Relaxed structures from a DFT study of the asymmetric 107° grain boundary (3 1 -7)/(-1 -5 7) in C54 TiSi2

They can include metastable forms and reference structures, such as a clean host or a free molecule. Learned potentials proposed many of the starting structures, and made any amorphous part.

A form of the boundary (124 Si and 62 Ti atoms), relaxed in r2SCAN:
186
Lattice="7.6103 0 0.0042 2.3854 11.4693 -0.0031 -0.3632 -1.0753 30.2872" pbc="T T T"
Si 9.232 8.869 0.028
Si 6.909 4.847 0.259
Ti 7.718 11.183 0.366
Ti 5.408 7.153 0.591
Si 3.814 2.026 0.698
Si 3.902 9.471 0.913
Si 2.377 4.233 0.988
Si 0.06 0.233 1.239
Ti 8.459 6.568 1.31
Ti 6.149 2.527 1.573
Si 6.946 8.897 1.629
Si 4.664 4.851 1.917
Si 5.503 11.113 1.971
Si 3.181 7.099 2.177
Ti 1.601 1.959 2.303
Si 7.684 4.274 2.541
Ti 9.28 9.412 2.523
Si 5.395 0.26 2.873
Si 6.248 6.513 2.908
Si 3.946 2.494 3.194
Ti 4.724 8.817 3.22
Ti 2.412 4.794 3.445
Si 3.225 11.145 3.558
Si 8.511 7.141 3.762
Si 7.002 1.912 3.906
Si 7.052 9.335 4.106
Ti 5.464 4.24 4.319
Ti 3.181 0.183 4.484
Si 3.987 6.507 4.475
Si 1.682 2.47 4.821
Si 2.518 8.77 4.844
Si 7.907 4.613 4.912
Ti 8.58 11.04 5.229
Ti 6.292 7.059 5.392
Si 4.828 1.839 5.478
Si 3.189 4.122 5.709
Si 4.768 9.412 5.681
Si 0.918 0.152 6.039
Ti 1.735 6.438 6.004
Si 7.873 8.658 6.446
Ti 7.143 2.456 6.454
Si 4.037 7.187 6.825
Si 6.415 10.92 6.831
Si 6.76 5.08 6.87
Ti 2.535 1.829 7.187
Si 4.809 3.331 7.347
Ti 2.529 9.319 7.387
Si 6.262 0.192 7.695
Si 2.933 5.311 7.846
Ti 5.565 8.653 8.028
Si 1.095 3.864 8.102
Si 4.371 11.068 8.088
Ti 8.045 6.815 8.462
Si 7.814 9.459 8.767
Si 7.584 1.738 8.953
Si 4.22 0.961 9.214
Ti 6.498 4.179 9.279
Ti 3.497 3.45 9.576
Si 5.757 6.687 9.626
Si 3.944 9.62 9.787
Si 2.658 6.061 10.034
Si 1.952 8.39 10.041
Ti 6.515 -0.267 10.341
Ti 1.914 0.761 10.338
Si 1.145 3.296 10.576
Si 5.698 2.292 10.712
Si 7.971 5.894 10.886
Ti 7.255 8.525 11.133
Si 4.955 5.003 11.159
Si 4.133 -0.302 11.433
Ti 4.216 7.672 11.43
Si 3.443 2.369 11.887
Si 3.438 10.413 11.905
Si 0.332 1.483 12.137
Ti 2.615 4.915 12.203
Ti 7.169 4.047 12.419
Si 1.861 7.537 12.432
Si 6.425 6.663 12.682
Si 8.758 10.215 12.746
Si 5.713 9.344 12.993
Ti 5.605 1.345 13.103
Ti 2.578 0.474 13.355
Si 4.858 3.94 13.446
Si 1.783 3.049 13.682
Si 4.146 6.619 13.755
Si 8.685 5.737 14.02
Ti 3.366 9.216 14.056
Ti 7.923 8.344 14.269
Si 0.214 0.365 14.375
Si 7.153 10.928 14.589
Si 7.12 3.034 14.75
Si 4.058 2.128 14.992
Ti 6.356 5.644 15.021
Ti 3.293 4.738 15.266
Si 5.592 8.255 15.294
Si 2.53 7.348 15.537
Si 2.497 -0.546 15.698
Si 9.435 10.017 15.912
Ti 1.727 2.039 16.018
Ti 6.283 1.167 16.231
Si 0.965 4.645 16.267
Si 5.503 3.763 16.532
Si 7.867 7.334 16.605
Si 4.791 6.442 16.84
Ti 7.072 9.908 16.932
Ti 4.045 9.037 17.184
Si 3.936 1.039 17.294
Si 0.891 0.167 17.541
Si 3.224 3.719 17.605
Si 7.789 2.845 17.855
Ti 2.48 6.335 17.868
Ti 7.034 5.467 18.084
Si 9.317 8.9 18.15
Si 6.212 -0.03 18.382
Si 6.206 8.014 18.4
Ti 5.433 2.711 18.857
Si 5.516 10.684 18.854
Si 4.694 5.379 19.128
Ti 2.395 1.857 19.154
Si 1.679 4.488 19.401
Si 3.951 8.09 19.575
Si 8.505 7.087 19.711
Ti 7.735 9.622 19.949
Ti 3.135 10.649 19.946
Si 7.697 1.992 20.246
Si 6.991 4.322 20.253
Si 5.706 0.762 20.5
Si 3.893 3.695 20.661
Ti 6.152 6.932 20.711
Ti 3.151 6.203 21.008
Si 5.429 9.421 21.073
Si 2.065 8.644 21.334
Si 1.836 0.923 21.519
Ti 1.604 3.567 21.825
Si 5.278 -0.686 22.199
Si 8.555 6.519 22.185
Ti 4.084 1.729 22.259
Si 6.716 5.072 22.441
Si 3.387 10.19 22.592
Ti 7.12 1.063 22.9
Si 4.84 7.051 22.94
Ti 7.114 8.553 23.1
Si 2.889 5.302 23.417
Si 3.234 -0.538 23.456
Si 5.612 3.195 23.462
Si 1.777 1.724 23.841
Ti 2.506 7.926 23.833
Si 8.731 10.23 24.248
Ti 7.914 3.944 24.283
Si 4.881 0.97 24.606
Si 6.46 6.261 24.578
Si 4.821 8.543 24.809
Ti 3.357 3.323 24.895
Ti 1.069 -0.658 25.058
Si 7.132 1.612 25.443
Si 1.742 5.769 25.375
Si 7.967 7.912 25.466
Si 5.662 3.875 25.812
Ti 6.468 10.199 25.803
Ti 4.185 6.143 25.968
Si 2.597 1.047 26.181
Si 2.647 8.47 26.381
Si 1.139 3.241 26.524
Si 6.424 -0.763 26.728
Ti 7.237 5.588 26.842
Ti 4.925 1.565 27.067
Si 5.703 7.889 27.093
Si 3.402 3.87 27.379
Si 4.254 10.122 27.414
Si 1.965 6.108 27.746
Ti 0.369 0.97 27.764
Ti 8.048 8.423 27.983
Si 6.468 3.283 28.11
Si 4.146 -0.73 28.315
Si 4.985 5.532 28.37
Si 2.703 1.485 28.657
Ti 3.5 7.855 28.714
Ti 1.19 3.814 28.977
Si 1.979 10.15 29.043
Si 7.273 6.149 29.299
Si 5.748 0.911 29.374
Si 5.836 8.357 29.589
Ti 4.241 3.229 29.696
Ti 1.931 -0.801 29.921
Si 2.741 5.535 30.028
Si 0.418 1.513 30.259

A form of the boundary (132 Si and 66 Ti atoms), relaxed in r2SCAN:
198
Lattice="7.6103 0 0.0008 2.3854 11.4693 0.0016 -0.0579 5.0151 31.9541" pbc="T T T"
Si 5.43 8.864 0.057
Si 3.101 4.848 0.266
Ti 3.912 11.179 0.359
Ti 1.609 7.146 0.608
Si 7.624 2.031 0.673
Si 7.712 9.463 0.936
Si 6.175 4.241 0.977
Si 3.855 0.227 1.229
Ti 4.652 6.567 1.33
Ti 2.339 2.531 1.562
Si 3.149 8.887 1.663
Si 8.456 4.858 1.909
Si 9.308 11.11 1.952
Si 7.001 7.112 2.155
Ti 5.392 1.957 2.262
Si 3.883 4.269 2.537
Ti 5.487 9.398 2.557
Si 3.968 11.712 2.845
Si 2.445 6.5 2.951
Si 7.729 2.494 3.164
Ti 8.535 8.832 3.284
Ti 6.205 4.81 3.445
Si 7.032 11.142 3.522
Si 4.714 7.137 3.819
Si 3.168 1.904 3.897
Si 3.259 9.317 4.155
Ti 1.603 4.227 4.307
Si 7.775 6.612 4.444
Ti 9.354 11.616 4.448
Si 5.438 2.413 4.732
Si 4.025 4.676 4.937
Si 6.352 8.745 4.929
Ti 4.811 11.034 5.149
Si 1.006 1.759 5.416
Ti 2.603 7.05 5.471
Si 6.724 4.128 5.767
Si 8.584 9.299 5.846
Si 7.218 11.546 5.956
Ti 5.645 6.434 6.087
Ti 3.387 2.463 6.472
Si 8.36 5.746 6.584
Si 4.119 8.757 6.552
Si 2.448 10.996 6.845
Ti 6.364 1.951 7.045
Si 0.96 3.33 7.129
Si 3.432 5.173 7.144
Si 4.689 11.741 7.529
Ti 6.352 9.555 7.552
Si 7.314 7.278 8.038
Si 5.623 4.375 8.099
Ti 1.916 8.687 8.171
Si 6.873 12.095 8.267
Ti 4.732 6.991 8.59
Si 2.642 3.484 8.758
Ti 1.749 5.972 8.916
Si 4.119 9.607 8.965
Si 9.103 12.118 9.145
Si 3.686 12.435 9.506
Ti 7.748 3.303 9.639
Si 7.902 9.932 9.662
Ti 4.821 2.552 9.852
Si 6.957 5.84 9.907
Si 3.979 5.081 10.151
Si 6.1 8.536 10.206
Si 3.164 7.756 10.441
Ti 5.62 11.203 10.477
Ti 2.509 10.404 10.819
Si 2.497 2.372 10.975
Si 1.675 5.051 11.267
Si 9.283 13.04 11.325
Ti 8.468 7.674 11.45
Si 6.237 4.15 11.537
Ti 5.431 6.735 11.775
Si 4.696 9.366 12.046
Si 7.817 10.284 11.999
Si 7.025 12.903 12.199
Si 4.016 12.008 12.449
Ti 3.906 4.075 12.521
Ti 0.854 3.169 12.755
Si 3.098 6.677 12.771
Si 7.692 5.79 13.036
Si 2.428 9.335 13.155
Si 6.967 8.417 13.378
Ti 9.277 11.92 13.504
Ti 6.193 11.035 13.718
Si 6.126 3.075 13.789
Si 5.451 13.652 14.009
Si 5.407 5.75 14.125
Si 2.346 4.871 14.361
Ti 4.629 8.341 14.391
Ti 1.57 7.461 14.653
Si 3.876 10.929 14.732
Si 8.411 10.033 14.964
Si 3.172 13.616 15.091
Si 7.711 12.72 15.334
Ti 7.625 4.762 15.376
Ti 4.559 3.865 15.616
Si 6.848 7.367 15.675
Si 3.799 6.476 15.909
Si 6.142 10.012 16.045
Si 3.093 9.121 16.278
Ti 5.382 12.623 16.337
Si 2.23 3.768 16.619
Ti 2.317 11.726 16.577
Si 6.769 2.872 16.862
Si 1.53 6.455 16.99
Si 6.065 5.56 17.222
Ti 8.371 9.027 17.301
Ti 5.312 8.147 17.563
Si 7.595 11.617 17.592
Si 4.534 10.738 17.828
Si 4.49 2.836 17.944
Ti 3.748 5.453 18.236
Si 3.815 13.413 18.164
Ti 0.665 4.568 18.449
Si 2.974 8.071 18.576
Si 7.513 7.153 18.799
Si 2.249 10.698 18.918
Si 6.843 9.811 19.182
Ti 9.087 13.319 19.198
Ti 6.035 12.413 19.433
Si 5.925 4.48 19.504
Si 2.916 3.586 19.754
Si 5.245 7.122 19.907
Si 2.124 6.204 19.955
Ti 4.51 9.753 20.178
Si 3.704 12.338 20.417
Ti 1.474 8.815 20.504
Si 0.658 3.449 20.629
Si 8.266 11.437 20.686
Si 7.444 14.116 20.978
Ti 7.432 6.084 21.134
Ti 4.321 5.285 21.477
Si 6.778 8.732 21.513
Si 3.841 7.952 21.747
Si 5.962 11.408 21.802
Si 2.984 10.648 22.046
Ti 5.12 13.937 22.101
Si 2.04 6.556 22.292
Ti 2.193 13.185 22.314
Si 6.255 4.053 22.448
Si 0.838 4.37 22.808
Si 5.822 6.881 22.989
Ti 8.193 10.516 23.038
Si 7.299 13.004 23.196
Ti 5.209 9.497 23.363
Si 3.068 4.393 23.687
Ti 8.025 7.801 23.782
Si 2.627 9.21 23.915
Si 4.318 12.114 23.854
Si 5.252 4.747 24.425
Ti 3.589 6.933 24.401
Si 6.509 11.315 24.81
Si 8.981 13.158 24.825
Ti 3.577 14.537 24.908
Si 7.493 5.492 25.109
Si 5.822 7.731 25.401
Si 1.581 10.742 25.37
Ti 6.554 14.026 25.482
Ti 4.296 10.054 25.866
Si 2.723 4.942 25.998
Si 1.357 7.189 26.107
Si 3.217 12.36 26.187
Ti 7.338 9.438 26.483
Si 8.935 14.729 26.537
Ti 5.131 5.454 26.804
Si 3.589 7.744 27.025
Si 5.916 11.812 27.016
Si 4.503 14.075 27.222
Ti 0.587 4.872 27.505
Si 2.166 9.876 27.509
Ti 8.339 12.262 27.646
Si 6.682 7.171 27.799
Si 5.227 9.351 28.134
Si 6.773 14.584 28.057
Si 2.909 5.346 28.432
Ti 3.736 11.678 28.509
Ti 1.406 7.656 28.669
Si 2.212 13.994 28.789
Si 7.496 9.988 29.002
Si 5.973 4.776 29.109
Ti 4.454 7.09 29.396
Si 6.058 12.219 29.417
Ti 4.549 14.531 29.692
Si 2.941 9.376 29.798
Si 0.633 5.378 30.002
Si 1.485 11.63 30.045
Si 6.792 7.601 30.291
Ti 7.602 13.957 30.392
Ti 5.29 9.921 30.624
Si 6.086 16.261 30.725
Si 2.23 7.025 31.017
Si 3.766 12.247 30.976
Ti 8.332 9.343 31.346
Si 2.317 14.457 31.28
Ti 6.029 5.309 31.595
Si 6.84 11.64 31.688
Si 4.511 7.624 31.896

A form of the boundary (132 Si and 66 Ti atoms), relaxed in r2SCAN:
198
Lattice="7.6103 0 0.0041 2.3854 11.4693 0.0004 -2.5999 5.2055 32.2329" pbc="T T T"
Si 9.222 8.847 0.034
Si 6.931 4.839 0.268
Ti 7.719 11.17 0.354
Ti 5.398 7.132 0.601
Si 3.832 2.035 0.675
Si 3.895 9.458 0.945
Si 2.376 4.257 1.008
Si 0.052 0.248 1.216
Ti 8.461 6.565 1.332
Ti 6.161 2.554 1.557
Si 6.921 8.867 1.652
Si 4.651 4.862 1.912
Si 5.51 11.102 1.945
Si 3.181 7.091 2.229
Ti 1.601 1.963 2.264
Ti 9.241 9.416 2.493
Si 7.709 4.29 2.592
Si 7.771 11.741 2.807
Si 6.244 6.51 2.932
Si 3.933 2.482 3.146
Ti 4.712 8.834 3.307
Ti 2.432 4.778 3.522
Si 3.251 11.12 3.5
Si 8.503 7.082 3.842
Si 7.007 1.916 3.878
Si 7.016 9.331 4.141
Ti 5.464 4.187 4.273
Ti 5.561 11.679 4.424
Si 4.04 6.457 4.521
Si 1.657 2.528 4.735
Si 2.489 8.674 4.678
Ti 8.659 11.035 5.024
Si 7.815 4.75 5.083
Ti 6.368 6.998 5.446
Si 4.792 1.803 5.462
Si 3.325 4.043 5.869
Si 3.241 11.765 5.885
Ti 1.778 6.534 6.241
Ti 7.057 2.461 6.443
Si 4.154 7.984 6.384
Si 7.597 8.952 6.494
Si 5.196 10.44 6.525
Si 5.55 4.824 6.769
Si 2.164 9.681 6.86
Ti 2.48 1.728 7.06
Si 1.296 4.236 7.133
Ti 7.4 11.486 7.493
Si 4.726 2.604 7.816
Si 7.021 6.432 7.906
Si 3.561 5.558 8.252
Ti 5.802 8.781 8.319
Ti 2.832 8.006 8.667
Si 0.875 2.761 8.826
Si 5.136 11.287 8.782
Si 1.978 10.61 9.041
Si 6.511 1.503 9.074
Ti 5.875 4.341 9.375
Ti 1.257 5.368 9.385
Si 8.052 7.892 9.627
Si 5.029 6.885 9.783
Si 7.323 10.467 9.922
Ti 4.202 1.654 10.177
Si 4.274 9.565 10.221
Si 3.477 4.298 10.486
Ti 3.53 12.258 10.48
Si 0.387 3.544 10.956
Si 2.777 6.961 10.958
Si 7.277 6.094 11.173
Ti 1.938 9.513 11.262
Ti 6.497 8.645 11.492
Si 8.789 12.131 11.482
Si 5.765 11.26 11.744
Si 5.703 3.337 11.789
Si 2.66 2.462 12.042
Ti 4.944 5.938 12.164
Ti 1.912 5.065 12.411
Si 4.191 8.542 12.518
Si 1.109 7.645 12.737
Si 3.481 11.222 12.818
Ti 0.312 2.336 13.108
Si 8.017 10.334 13.089
Ti 7.253 12.94 13.341
Si -0.451 4.954 13.425
Si 4.103 4.053 13.642
Si 6.447 7.621 13.81
Si 3.393 6.722 14.037
Ti 5.686 10.24 14.087
Ti 2.625 9.34 14.325
Si 4.921 12.846 14.358
Si 1.857 11.942 14.613
Si 1.828 4.036 14.742
Si 6.38 3.136 14.976
Ti 1.059 6.634 15.055
Ti 5.61 5.735 15.284
Si 0.299 9.246 15.343
Si 4.847 8.359 15.587
Si 7.197 11.923 15.691
Si 4.136 11.034 15.94
Ti 4.041 3.049 15.992
Ti 3.372 13.624 16.243
Si 3.277 5.638 16.295
Si 0.216 4.749 16.544
Si 2.567 8.313 16.647
Si 7.115 7.427 16.891
Ti 1.803 10.938 16.951
Ti 6.354 10.039 17.179
Si 1.033 13.536 17.259
Si 5.585 12.637 17.492
Si 5.556 4.731 17.622
Si 2.492 3.826 17.877
Ti 4.789 7.333 17.91
Ti 1.728 6.432 18.148
Si 4.021 9.95 18.197
Si 0.966 9.052 18.425
Si 3.311 12.619 18.592
Si 7.864 11.719 18.81
Ti 0.161 3.732 18.894
Si -0.604 6.338 19.146
Ti 7.102 14.337 19.127
Si 3.932 5.451 19.416
Si 6.305 9.028 19.497
Si 3.222 8.131 19.717
Ti 5.502 11.607 19.824
Ti 2.469 10.734 20.07
Si 4.753 14.211 20.193
Si 1.71 13.336 20.445
Si 1.649 5.413 20.491
Ti 0.916 8.027 20.743
Si -1.376 4.541 20.753
Ti 5.475 7.159 20.973
Si 0.136 10.579 21.062
Si 4.636 9.712 21.276
Si 7.027 13.128 21.278
Si 3.936 12.374 21.749
Ti 3.883 4.414 21.754
Si 3.139 7.107 22.014
Ti 3.211 15.018 22.058
Si 0.091 6.205 22.313
Si 2.385 9.787 22.452
Si -0.639 8.781 22.608
Ti 6.156 11.304 22.849
Ti 1.539 12.331 22.86
Si 5.436 6.062 23.194
Si 0.902 15.169 23.16
Si 6.538 13.912 23.408
Si 2.277 5.385 23.452
Ti 4.581 8.667 23.568
Ti 1.611 7.892 23.915
Si 3.852 11.115 23.983
Si 0.393 10.241 24.329
Si 2.687 14.068 24.418
Ti 0.013 5.186 24.741
Si 6.117 12.437 25.102
Ti 4.933 14.944 25.175
Si 5.249 6.992 25.375
Si 1.863 11.849 25.466
Si 2.217 6.232 25.71
Si -0.184 7.72 25.741
Ti 0.356 14.212 25.791
Si 3.259 8.688 25.851
Ti 5.635 10.138 25.994
Si 4.173 4.907 26.349
Si 4.089 12.63 26.366
Ti 1.046 9.674 26.789
Si 2.621 14.869 26.773
Ti -1.246 5.638 27.211
Si -0.401 11.922 27.152
Si 5.757 14.144 27.5
Si 4.924 7.998 27.557
Si 3.373 10.215 27.714
Ti 1.853 4.993 27.811
Ti 1.949 12.485 27.961
Si 0.397 7.341 28.094
Si -1.089 9.59 28.393
Si 0.406 14.756 28.356
Si 4.162 5.552 28.735
Ti 4.981 11.894 28.713
Ti 2.702 7.839 28.928
Si 3.48 14.19 29.089
Si 1.169 10.163 29.303
Si -0.358 4.931 29.427
Si -0.296 12.383 29.643
Ti -1.828 7.257 29.742
Si 4.232 9.582 30.006
Ti 5.812 14.71 29.971
Si 1.903 5.571 30.29
Si 2.762 11.811 30.323
Si 0.493 7.805 30.583
Ti 1.253 14.118 30.678
Ti -1.047 10.107 30.903
Si 7.362 16.424 31.019
Si 5.037 12.416 31.227
Si 3.518 7.214 31.29
Ti 2.015 9.54 31.634
Si 3.581 14.637 31.56
Ti -0.306 5.502 31.881
Si 0.483 11.833 31.967
Si -1.809 7.826 32.2

A form of the boundary (132 Si and 66 Ti atoms), relaxed in r2SCAN:
198
Lattice="7.6103 0 0.0055 2.3854 11.4693 0.0089 -2.6738 4.2396 32.0133" pbc="T T T"
Ti 7.658 3.725 0.126
Si 8.449 10.051 0.166
Si 6.141 6.027 0.438
Si 4.608 0.821 0.531
Si 4.662 8.268 0.727
Ti 3.097 3.149 0.862
Ti 3.168 10.578 1.076
Si 1.574 5.471 1.178
Si 6.883 1.447 1.411
Si 7.735 7.674 1.453
Si 5.434 3.669 1.722
Ti 6.209 9.989 1.782
Si 2.337 0.841 2.133
Ti 3.908 5.959 2.058
Si 2.405 8.275 2.386
Si 0.885 3.083 2.456
Si 8.556 10.535 2.586
Ti 6.963 5.397 2.777
Ti 4.67 1.374 3.033
Si 5.444 7.702 3.019
Si 3.151 3.694 3.352
Si 4.013 9.922 3.391
Ti 0.099 0.776 3.732
Si 1.698 5.904 3.7
Ti 7.765 8.223 3.92
Si 6.244 3.106 4.025
Si 6.278 10.57 4.252
Si 4.725 5.343 4.413
Si 2.423 1.327 4.619
Ti 3.157 7.668 4.801
Si 1.704 10.024 4.86
Ti 0.959 3.581 4.974
Si 7.007 5.83 5.277
Si 5.582 8.09 5.407
Si 7.984 12.165 5.377
Ti 4.039 3.013 5.646
Ti 4.162 10.419 5.898
Si 2.512 5.225 6.058
Si 0.228 1.31 6.186
Si 8.305 7.562 6.286
Si 6.498 3.524 6.463
Ti 7.172 9.831 6.513
Si 5.884 12.08 6.74
Ti 4.893 5.95 6.97
Si 2.174 9.321 7.046
Si 4.852 8.506 7.632
Ti 0.328 5.469 7.698
Si 2.61 7.017 7.724
Si 3.458 3.58 8.032
Si 3.795 11.761 8.014
Ti 5.381 1.628 8.148
Ti 0.719 2.736 8.222
Si 8.529 10.684 8.481
Si 5.844 4.169 8.617
Si 7.006 7.818 8.604
Ti 6.035 10.501 9.043
Si 3.867 5.733 9.316
Si 2.959 1.622 9.425
Ti 3.138 9.686 9.38
Si 1.871 4.427 9.711
Si 2.271 12.309 9.741
Ti 1.589 6.936 10.147
Si 7.084 3.524 10.392
Ti 6.177 6.025 10.38
Si 8.373 9.419 10.45
Si 5.357 8.572 10.614
Si 7.619 12.198 10.72
Ti 4.517 3.339 10.939
Si 4.631 11.295 11.036
Ti 1.498 2.454 11.368
Si 3.884 5.995 11.595
Si 0.745 5.138 11.73
Si 3.092 8.61 11.718
Si 7.615 7.692 12.015
Ti 2.268 11.202 12.026
Ti 6.832 10.311 12.272
Si -0.878 2.273 12.393
Si 6.088 12.933 12.564
Si 6.052 4.997 12.737
Si 2.998 4.099 12.925
Ti 5.301 7.631 13.016
Ti 2.223 6.74 13.259
Si 4.503 10.209 13.295
Si 1.461 9.324 13.543
Si 3.814 12.887 13.686
Si 8.349 11.962 13.918
Ti 0.654 4.013 13.982
Ti 5.201 3.127 14.222
Si -0.102 6.635 14.292
Si 4.44 5.74 14.515
Si 6.791 9.305 14.626
Si 3.738 8.419 14.875
Ti 6.027 11.908 14.923
Si 2.873 3.039 15.222
Ti 2.96 11.008 15.168
Si -0.193 2.138 15.465
Si 2.169 5.706 15.596
Si 6.716 4.814 15.829
Ti 1.398 8.313 15.884
Ti 5.947 7.416 16.129
Si 0.629 10.915 16.184
Si 5.176 10.023 16.417
Si 7.538 13.591 16.548
Ti 4.386 4.721 16.845
Si 4.472 12.689 16.79
Ti 1.318 3.821 17.089
Si 3.607 7.31 17.137
Si 0.555 6.424 17.387
Si 2.905 9.989 17.498
Si 7.448 9.093 17.721
Ti 2.144 12.601 17.79
Ti 6.692 11.716 18.03
Si -1.004 3.766 18.095
Si 3.532 2.842 18.326
Si 5.884 6.405 18.469
Si 2.842 5.52 18.718
Ti 5.123 8.989 18.753
Ti 2.044 8.098 18.996
Si 4.347 11.63 19.087
Si 1.294 10.732 19.276
Si 1.257 2.796 19.448
Si 8.223 13.456 19.62
Ti 0.513 5.418 19.74
Ti 5.077 4.526 19.987
Si -0.27 8.037 19.997
Si 4.253 7.119 20.294
Si 6.6 10.591 20.283
Si 3.461 9.734 20.418
Ti 5.847 13.275 20.644
Si 2.714 4.434 20.977
Ti 2.828 12.39 21.074
Si -0.274 3.531 21.293
Si 1.988 7.157 21.398
Si -1.028 6.31 21.562
Ti 1.168 9.704 21.632
Si 0.261 12.205 21.621
Ti 5.756 8.793 21.866
Si 5.074 3.42 22.272
Si 5.474 11.302 22.302
Ti 4.207 6.043 22.632
Si 4.386 14.107 22.587
Si 3.478 9.996 22.697
Ti 1.31 5.228 22.97
Si 0.339 7.91 23.409
Si 1.501 11.56 23.396
Si -1.184 5.045 23.531
Ti 6.626 12.992 23.791
Ti 1.964 14.1 23.864
Si 3.55 3.967 23.999
Si 3.887 12.148 23.98
Si 4.735 8.712 24.289
Ti 7.017 10.26 24.314
Si 2.494 7.223 24.381
Si 5.171 6.408 24.966
Ti 2.452 9.779 25.042
Si 1.461 3.649 25.273
Ti 0.173 5.898 25.5
Si 0.848 12.205 25.549
Si -0.96 8.166 25.727
Si 7.117 14.419 25.827
Si 4.833 10.503 25.955
Ti 3.183 5.31 26.114
Ti 3.306 12.716 26.367
Si -0.639 3.564 26.635
Si 1.763 7.639 26.606
Si 0.338 9.899 26.735
Ti 6.386 12.147 27.039
Si 5.641 5.705 27.153
Ti 4.188 8.061 27.212
Si 4.922 14.402 27.393
Si 2.62 10.386 27.6
Si 1.067 5.159 27.761
Si 1.101 12.623 27.988
Ti -0.42 7.505 28.092
Si 5.647 9.825 28.312
Ti 7.246 14.953 28.28
Si 3.332 5.807 28.622
Si 4.194 12.035 28.66
Si 1.901 8.027 28.994
Ti 2.675 14.355 28.979
Ti 0.382 10.331 29.235
Si -1.21 5.193 29.427
Si 4.94 7.454 29.626
Si 6.46 12.646 29.556
Si 5.008 14.888 29.879
Ti 3.437 9.77 29.954
Ti 1.137 5.74 30.231
Si 1.911 12.06 30.291
Si -0.39 8.054 30.56
Si 0.462 14.282 30.601
Si 5.771 10.258 30.835
Ti 4.178 5.151 30.937
Ti 4.248 12.58 31.151
Si 2.683 7.461 31.286
Si 2.737 14.908 31.482
Si 1.204 9.702 31.574
Si -1.104 5.677 31.846
Ti -0.313 12.003 31.886
